Relaxed structures: I41md TaAs(103) on Ia-3 Gd2O3(110)

3 cells of TaAs(103) on 1 of Gd2O3(110), with [33-1] along [1-1-1]; the film is strained by +3.9% and −2.7% in the plane and −0.4% along its normal. The learned potential PET-MAD placed the film on the substrate, for up to three pairs of terminations. DFT then relaxed up to 6 Å on each side of the interface, with the rest of the substrate held and the rest of the film rigid, and the same atoms of each slab alone.

The interface (30 As, 40 Gd, 60 O and 30 Ta atoms), relaxed in r2SCAN+rVV10:
160
Lattice="9.281 0 0 -3.0936 8.7502 0 0 0 44.8" pbc="T T F"
O 5.227 0.868 7.173
Gd 1.771 5.185 7.244
O 5.501 8.121 7.212
O 3.972 5.198 7.291
Gd 4.447 2.975 7.439
O -0.416 5.6 7.403
Gd -1.784 7.336 7.443
O 2.098 3.131 7.516
Gd 7.387 1.198 7.595
O 6.569 3.303 7.579
Gd 4.451 6.703 8.791
O -0.764 8.646 8.771
O 2.084 6.516 8.913
Gd -1.507 4.33 9.028
O -0.491 2.303 9.064
Gd 1.518 8.736 9.093
O 6.686 6.398 9.2
O 6.862 0.111 9.438
Gd 1.705 2.024 9.373
O 4.056 2.179 9.44
O 6.68 3.291 10.836
O 4.108 5.671 10.813
Gd -1.333 7.495 10.795
O -0.475 5.331 10.925
Gd 7.919 1.392 11.001
Gd 1.743 5.739 11.01
O 2.074 3.516 11.072
O 0.865 0.794 11.173
Gd 4.456 3.443 11.232
O 0.834 7.917 11.158
O 3.95 8.743 12.521
Gd 7.54 4.512 12.603
O -2.355 6.801 12.616
O 3.833 1.873 12.746
Gd 1.547 2.188 12.841
Gd 4.641 6.563 12.841
O -0.739 2.502 12.935
O 2.355 6.324 13.066
Gd 1.741 8.613 13.078
O 5.331 4.383 13.16
Gd 7.928 0.957 14.498
O 2.238 3.554 14.569
O -0.856 5.189 14.582
O 1.01 0.875 14.664
Gd 4.447 3.007 14.735
Gd -1.741 7.382 14.735
O 0.489 7.807 14.807
O 5.699 1.107 14.901
O 5.177 7.485 14.889
Gd 1.353 5.606 14.973
O 5.448 4.3 16.31
O 8.271 2.14 16.405
Gd 1.353 2.325 16.392
O 2.605 6.7 16.535
Gd 4.641 0 16.63
Gd -1.547 4.375 16.63
O 3.582 2.05 16.724
O 0.739 4.45 16.949
Gd 4.835 6.426 16.867
O -2.083 6.61 16.855
Gd 4.835 3.144 18.287
O 1.01 1.265 18.371
O 0.489 7.643 18.358
O 5.699 0.943 18.453
Gd 7.928 1.368 18.524
Gd 1.741 5.743 18.524
O 5.177 7.875 18.596
O 7.043 3.562 18.677
O 3.95 5.196 18.69
Gd -1.741 7.794 18.762
O 0.845 4.339 20.103
Gd 4.459 0.156 20.157
O 3.829 2.459 20.226
O 6.936 6.246 20.312
Gd 4.648 6.538 20.439
Gd 1.536 2.177 20.46
O 2.358 6.887 20.51
O 8.534 1.905 20.63
Gd -1.366 4.206 20.643
O -0.852 8.737 20.72
O 5.273 0.889 22.127
Gd 1.767 5.279 22.071
O 4.097 5.218 22.21
Gd -1.689 7.441 22.266
O 5.397 7.795 22.291
Gd 4.43 3.01 22.4
O 6.671 3.421 22.388
O 2.155 3.054 22.548
O -0.532 5.515 22.476
Gd 7.548 1.159 22.622
O 2.29 0.034 23.782
O -0.344 2.404 23.795
O 2.113 6.524 23.804
Gd 4.311 6.688 24.049
Gd 1.503 8.58 23.975
Gd -1.434 4.251 24.07
O 3.699 8.743 24.317
Gd 1.662 1.974 24.511
O 4.029 2.306 24.83
O 6.108 5.512 25.005
As 6.714 2.797 26.379
As -0.448 5.821 26.385
As 1.514 8.595 26.724
Ta 4.177 2.33 26.79
Ta 6.274 5.362 26.927
As 0.051 0.958 26.991
As 2.041 3.864 26.988
As 4.119 6.841 27.094
Ta -0.922 8.211 27.303
Ta 6.828 0.614 27.804
Ta -0.462 3.489 27.767
Ta 1.647 6.317 27.868
As 4.876 4.075 28.863
As 2.833 1.23 28.996
As -2.375 6.992 28.987
Ta 0.324 0.766 29.611
Ta 2.38 3.7 29.626
As 7.513 2.26 29.662
As 0.245 5.14 29.672
Ta 4.425 6.567 29.654
As 2.359 8.094 29.683
Ta 4.994 1.855 30.302
Ta 7.016 4.749 30.297
Ta -0.168 7.669 30.295
As 1.007 2.457 31.541
As 3.07 5.373 31.541
As 5.132 8.29 31.541
As 3.628 0.604 32.204
Ta 7.803 2.034 32.219
As 5.69 3.521 32.204
Ta 0.584 4.951 32.219
As -1.528 6.437 32.204
Ta 2.646 7.868 32.219
Ta 1.123 0.195 32.862
Ta 3.185 3.112 32.862
Ta 5.248 6.029 32.862
As 6.441 0.807 34.132
As -0.778 3.724 34.132
As 1.285 6.64 34.132
As 1.773 1.923 34.702
As 3.835 4.839 34.702
As 5.897 7.756 34.702
Ta 3.918 0.4 34.817
Ta 5.981 3.317 34.817
Ta -1.238 6.234 34.817
Ta 8.546 1.507 35.639
Ta 1.328 4.424 35.639
Ta 3.39 7.341 35.639
As 4.441 2.221 36.741
As 6.504 5.138 36.741
As -0.715 8.055 36.741
Ta 1.998 1.76 37.138
Ta 4.061 4.677 37.138
Ta 6.123 7.594 37.138
Ta 6.827 2.724 37.439
Ta -0.392 5.64 37.439
Ta 1.671 8.557 37.439
As 7.278 0.218 37.823
As 0.059 3.134 37.823
As 2.122 6.051 37.823

The slab of Ia-3 Gd2O3(110) alone (40 Gd and 60 O atoms), relaxed in r2SCAN+rVV10:
100
Lattice="9.281 0 0 -3.0936 8.7502 0 0 0 30.24" pbc="T T F"
O 5.227 0.868 6.546
Gd 1.771 5.185 6.617
O 5.501 8.121 6.585
O 3.972 5.198 6.664
Gd 4.447 2.975 6.812
O -0.416 5.6 6.776
Gd -1.784 7.336 6.816
O 2.098 3.131 6.889
Gd 7.387 1.198 6.968
O 6.569 3.303 6.952
O -0.764 8.646 8.144
Gd 4.451 6.703 8.165
O 2.084 6.516 8.286
O -0.491 2.303 8.437
Gd -1.507 4.33 8.402
Gd 1.518 8.736 8.466
O 6.686 6.398 8.573
Gd 1.705 2.024 8.746
O 6.862 0.111 8.811
O 4.056 2.179 8.813
O 6.68 3.291 10.209
O 4.108 5.671 10.186
Gd -1.333 7.495 10.168
O -0.475 5.331 10.297
Gd 7.919 1.392 10.374
O 2.074 3.516 10.445
Gd 1.743 5.739 10.383
O 0.865 0.794 10.546
O 0.834 7.917 10.531
Gd 4.456 3.443 10.605
O 3.95 8.743 11.895
Gd 7.54 4.512 11.976
O -2.355 6.801 11.989
O 3.833 1.873 12.12
Gd 1.547 2.188 12.214
Gd 4.641 6.563 12.214
O -0.739 2.502 12.308
O 2.355 6.324 12.439
O 5.331 4.383 12.533
Gd 1.741 8.613 12.452
Gd 7.928 0.957 13.871
O 2.238 3.554 13.942
O 1.01 0.875 14.037
O -0.856 5.189 13.955
Gd 4.447 3.007 14.108
Gd -1.741 7.382 14.108
O 0.489 7.807 14.18
O 5.699 1.107 14.275
Gd 1.353 5.606 14.346
O 5.177 7.485 14.262
O 5.448 4.3 15.684
O 8.271 2.14 15.778
Gd 1.353 2.325 15.765
O 2.605 6.7 15.908
Gd 4.641 0 16.003
Gd -1.547 4.375 16.003
O 3.582 2.05 16.097
Gd 4.835 6.426 16.24
O -2.083 6.61 16.228
O 0.739 4.45 16.322
O 1.01 1.265 17.744
Gd 4.835 3.144 17.66
O 0.489 7.643 17.731
O 5.699 0.943 17.826
Gd 7.928 1.368 17.897
Gd 1.741 5.743 17.897
O 5.177 7.875 17.969
O 7.043 3.562 18.051
O 3.95 5.196 18.063
Gd -1.741 7.794 18.135
O 0.846 4.369 19.466
Gd 4.439 0.145 19.555
O 3.838 2.426 19.566
O 6.925 6.248 19.719
Gd 1.547 2.174 19.773
Gd 4.644 6.575 19.78
O 2.354 6.889 19.87
O 8.543 1.947 20.036
Gd -1.338 4.227 20
O -0.872 8.742 20.114
O 5.362 0.854 21.527
Gd 1.772 5.364 21.453
O 4.087 5.261 21.566
O 5.304 7.93 21.562
Gd 4.467 3.037 21.704
O 2.114 3.095 21.808
O 6.727 3.441 21.813
Gd -1.77 7.375 21.777
O -0.496 5.465 21.865
Gd 7.617 1.262 22.089
O 2.346 0.026 23.171
O 2.086 6.6 23.249
Gd 4.402 6.785 23.277
Gd -1.514 4.413 23.425
Gd 4.701 0.041 23.457
O -0.351 2.49 23.519
O 6.511 6.179 23.592
Gd 1.847 2.023 23.655
O 6.872 0.069 23.832
O 4.051 2.263 23.766

The strained slab of I41md TaAs(103) alone (30 As and 30 Ta atoms), relaxed in r2SCAN+rVV10:
60
Lattice="9.281 0 0 -3.0936 8.7502 0 0 0 25.6" pbc="T T F"
As 6.586 2.854 7.065
As -0.632 5.771 7.065
As 1.43 8.687 7.065
As 0.041 0.919 7.653
As 2.104 3.836 7.653
As 4.166 6.753 7.653
Ta 4.222 2.338 7.98
Ta 6.285 5.255 7.98
Ta -0.934 8.171 7.98
Ta 6.784 0.526 8.416
Ta -0.434 3.443 8.416
Ta 1.628 6.36 8.416
As 2.767 1.179 9.737
As 4.829 4.096 9.737
As -2.389 7.013 9.737
Ta 0.273 0.755 10.307
As 7.469 2.23 10.297
Ta 2.335 3.672 10.307
As 0.251 5.146 10.297
Ta 4.398 6.589 10.307
As 2.313 8.063 10.297
Ta 4.966 1.812 10.981
Ta 7.028 4.729 10.981
Ta -0.19 7.646 10.981
As 0.967 2.45 12.21
As 3.03 5.366 12.21
As 5.092 8.283 12.21
As 3.588 0.597 12.873
Ta 7.763 2.027 12.888
As 5.651 3.514 12.873
Ta 0.544 4.944 12.888
As -1.568 6.43 12.873
Ta 2.607 7.861 12.888
Ta 1.083 0.188 13.531
Ta 3.146 3.105 13.531
Ta 5.208 6.022 13.531
As 6.401 0.8 14.801
As -0.818 3.717 14.801
As 1.245 6.633 14.801
As 1.733 1.915 15.372
As 3.795 4.832 15.372
As 5.858 7.749 15.372
Ta 3.878 0.393 15.486
Ta 5.941 3.31 15.486
Ta -1.278 6.227 15.486
Ta 8.507 1.5 16.309
Ta 1.288 4.417 16.309
Ta 3.35 7.334 16.309
As 4.402 2.215 17.41
As 6.464 5.131 17.41
As -0.755 8.048 17.41
Ta 1.958 1.753 17.807
Ta 4.021 4.67 17.807
Ta 6.083 7.587 17.807
Ta 6.787 2.717 18.108
Ta -0.432 5.633 18.108
Ta 1.631 8.55 18.108
As 7.238 0.211 18.492
As 0.02 3.127 18.492
As 2.082 6.044 18.492

The interface (30 As, 40 Gd, 60 O and 30 Ta atoms), relaxed in r2SCAN+rVV10:
160
Lattice="9.281 0 0 -3.0936 8.7502 0 0 0 44.8" pbc="T T F"
O 0.876 4.303 7.102
O 3.855 2.333 7.168
Gd 4.344 0.209 7.301
O 6.716 5.975 7.333
O 2.48 7.079 7.381
Gd 1.564 2.264 7.476
Gd 4.66 6.597 7.491
Gd -1.237 4.229 7.638
O 2.286 0.023 7.702
O -0.645 2.017 7.673
Gd 1.751 5.41 8.795
O 5.312 7.934 9.009
O 5.322 0.85 9.084
O 4.087 5.288 9.072
Gd -1.749 7.345 9.085
Gd 4.469 3.035 9.177
O 6.683 3.417 9.307
O -0.466 5.474 9.32
Gd 7.563 1.28 9.408
O 2.132 3.162 9.376
O -0.739 8.64 10.72
O 2.097 6.539 10.8
Gd 4.433 6.73 10.845
O -0.471 2.337 10.977
Gd 4.632 0 11.07
Gd -1.538 4.38 11.059
O 6.663 6.421 11.119
Gd 1.75 2.035 11.285
O 4.095 2.215 11.294
O 6.93 0.077 11.377
O 6.676 3.268 12.73
O 4.104 5.64 12.743
Gd -1.353 7.519 12.659
O -0.489 5.319 12.825
Gd 7.928 1.368 12.896
Gd 1.741 5.743 12.896
O 2.084 3.5 12.968
O 0.856 7.937 13.05
O 0.856 0.821 13.062
Gd 4.447 3.418 13.134
O 3.95 8.743 14.472
Gd 7.54 4.512 14.553
O -2.355 6.801 14.566
O 3.833 1.873 14.697
Gd 1.547 2.188 14.791
Gd 4.641 6.563 14.791
O -0.739 2.502 14.885
O 2.355 6.324 15.016
Gd 1.741 8.613 15.028
O 5.331 4.383 15.11
Gd 7.928 0.957 16.448
O 2.238 3.554 16.519
O -0.856 5.189 16.532
O 1.01 0.875 16.614
Gd 4.447 3.007 16.685
Gd -1.741 7.382 16.685
O 5.177 7.485 16.839
O 0.489 7.807 16.757
O 5.699 1.107 16.851
Gd 1.353 5.606 16.923
Gd 1.353 2.325 18.342
O 5.448 4.3 18.26
O 8.271 2.14 18.355
O 2.605 6.7 18.485
Gd 4.641 0 18.58
Gd -1.547 4.375 18.58
O 3.582 2.05 18.674
Gd 4.835 6.426 18.817
O -2.083 6.61 18.805
O 0.739 4.45 18.899
Gd 4.837 3.156 20.198
O 0.985 1.288 20.327
O 0.498 7.636 20.29
O 5.725 0.954 20.357
Gd 7.934 1.381 20.513
Gd 1.737 5.744 20.5
O 5.221 7.896 20.49
O 3.941 5.208 20.598
O 7.07 3.602 20.73
Gd -1.73 7.817 20.683
O 3.752 2.383 21.968
Gd 4.489 0.141 22.096
O 0.755 4.497 22.247
O 7.058 6.252 22.338
Gd 1.519 2.217 22.405
Gd 4.647 6.623 22.361
O 2.378 6.885 22.461
O 2.266 0.063 22.643
O 8.495 2.025 22.686
Gd -1.376 4.193 22.726
O 5.572 1.025 23.815
O 4.17 5.126 23.841
O 5.48 8.122 23.778
Gd 4.429 3.006 24.013
Gd 1.948 5.314 24.104
Gd -1.762 7.535 24.118
O 2.252 3.141 24.253
Gd 7.554 1.092 24.574
O 7.025 3.43 24.918
O -0.083 6.157 25.047
As 2.515 0.239 26.428
As 6.493 6.055 26.463
As 4.48 3.068 26.775
Ta 6.964 3.524 26.882
Ta -0.194 6.422 26.965
As 3.944 7.892 27.032
As -0.165 2.004 27.074
As 1.949 4.928 27.148
Ta 4.915 0.639 27.351
Ta -2.785 8.263 27.833
Ta 2.284 2.416 27.913
Ta 4.439 5.403 27.89
As -0.911 4.731 28.939
As 1.155 7.609 29.032
As 6.364 1.85 29.053
As 1.634 0.72 29.73
Ta -0.438 2.247 29.695
As 3.706 3.679 29.745
Ta 1.592 5.138 29.712
As 5.778 6.613 29.73
Ta 3.668 8.081 29.662
Ta 4.156 1.161 30.353
Ta 6.231 4.096 30.363
Ta -0.99 6.975 30.36
As 8.131 0.54 31.602
As 0.912 3.456 31.602
As 2.975 6.373 31.602
Ta 1.342 0.972 32.28
As 5.51 2.393 32.265
Ta 3.405 3.889 32.28
As -1.708 5.31 32.265
Ta 5.467 6.806 32.28
As 0.354 8.226 32.265
Ta 8.022 2.812 32.923
Ta 0.804 5.728 32.923
Ta 2.866 8.645 32.923
As 2.702 2.196 34.193
As 4.764 5.113 34.193
As -2.454 8.029 34.193
As 7.372 1.083 34.764
As 0.153 4 34.764
As 2.216 6.917 34.764
Ta 5.221 2.599 34.878
Ta 7.284 5.515 34.878
Ta 0.065 8.432 34.878
Ta 0.597 1.498 35.701
Ta 2.66 4.415 35.701
Ta 4.722 7.331 35.701
As 4.702 0.782 36.802
As 6.764 3.699 36.802
As -0.454 6.616 36.802
Ta 7.144 1.242 37.199
Ta -0.075 4.159 37.199
Ta 1.988 7.075 37.199
Ta 2.317 0.282 37.5
Ta 4.38 3.199 37.5
Ta 6.442 6.115 37.5
As 1.867 2.789 37.885
As 3.929 5.705 37.885
As 5.992 8.622 37.885

The slab of Ia-3 Gd2O3(110) alone (40 Gd and 60 O atoms), relaxed in r2SCAN+rVV10:
100
Lattice="9.281 0 0 -3.0936 8.7502 0 0 0 30.24" pbc="T T F"
O 0.876 4.303 6.546
O 3.855 2.333 6.612
Gd 4.344 0.209 6.746
O 6.716 5.975 6.777
O 2.48 7.079 6.826
Gd 1.564 2.264 6.92
Gd 4.66 6.597 6.935
O 2.286 0.023 7.147
O -0.645 2.017 7.118
Gd -1.237 4.229 7.082
Gd 1.751 5.41 8.24
O 5.322 0.85 8.528
O 4.087 5.288 8.517
Gd -1.749 7.345 8.53
O 5.312 7.934 8.453
Gd 4.469 3.035 8.621
O 2.132 3.162 8.82
O 6.683 3.417 8.751
O -0.466 5.474 8.765
Gd 7.563 1.28 8.852
O 2.097 6.539 10.244
O -0.739 8.64 10.164
Gd 4.433 6.73 10.29
O -0.471 2.337 10.422
Gd 4.632 0 10.515
Gd -1.538 4.38 10.503
O 6.663 6.421 10.563
Gd 1.75 2.035 10.729
O 4.095 2.215 10.738
O 6.93 0.077 10.821
Gd -1.353 7.519 12.103
O 6.676 3.268 12.175
O 4.104 5.64 12.188
Gd 7.928 1.368 12.341
O -0.489 5.319 12.269
Gd 1.741 5.743 12.341
O 2.084 3.5 12.413
O 0.856 0.821 12.507
O 0.856 7.937 12.494
Gd 4.447 3.418 12.579
O 3.95 8.743 13.916
Gd 7.54 4.512 13.998
O -2.355 6.801 14.01
O 3.833 1.873 14.141
Gd 1.547 2.188 14.235
Gd 4.641 6.563 14.235
O -0.739 2.502 14.33
O 2.355 6.324 14.46
Gd 1.741 8.613 14.473
O 5.331 4.383 14.555
Gd 7.928 0.957 15.892
O 2.238 3.554 15.964
O -0.856 5.189 15.977
O 1.01 0.875 16.058
Gd 4.447 3.007 16.13
Gd -1.741 7.382 16.13
O 0.489 7.807 16.201
O 5.699 1.107 16.296
O 5.177 7.485 16.283
Gd 1.353 5.606 16.367
O 5.448 4.3 17.705
O 8.271 2.14 17.799
Gd 1.353 2.325 17.787
O 2.605 6.7 17.93
Gd 4.641 0 18.024
Gd -1.547 4.375 18.024
O 3.582 2.05 18.119
O -2.083 6.61 18.249
O 0.739 4.45 18.344
Gd 4.835 6.426 18.262
Gd 4.849 3.163 19.679
O 0.475 7.632 19.737
O 5.705 0.941 19.84
O 1.009 1.246 19.762
Gd 7.923 1.375 19.904
Gd 1.759 5.734 19.909
O 5.183 7.882 19.981
O 7.065 3.592 20.102
O 3.963 5.21 20.081
Gd -1.766 7.79 20.124
O 3.81 2.384 21.535
O 0.894 4.323 21.52
Gd 4.45 0.096 21.557
Gd 1.536 2.151 21.849
O 6.914 6.276 21.765
Gd 4.588 6.594 21.914
O 2.325 6.848 21.886
O 8.509 1.93 22.041
Gd -1.368 4.245 22.167
O -0.857 8.722 22.168
O 4.029 5.102 23.398
Gd 1.753 5.189 23.384
O 5.379 0.807 23.467
Gd 4.409 2.976 23.574
Gd -1.752 7.349 23.552
O 5.416 8.013 23.575
O 6.67 3.307 23.722
Gd 7.425 1.215 23.789
O 2.135 3.011 23.824
O -0.389 5.675 23.785
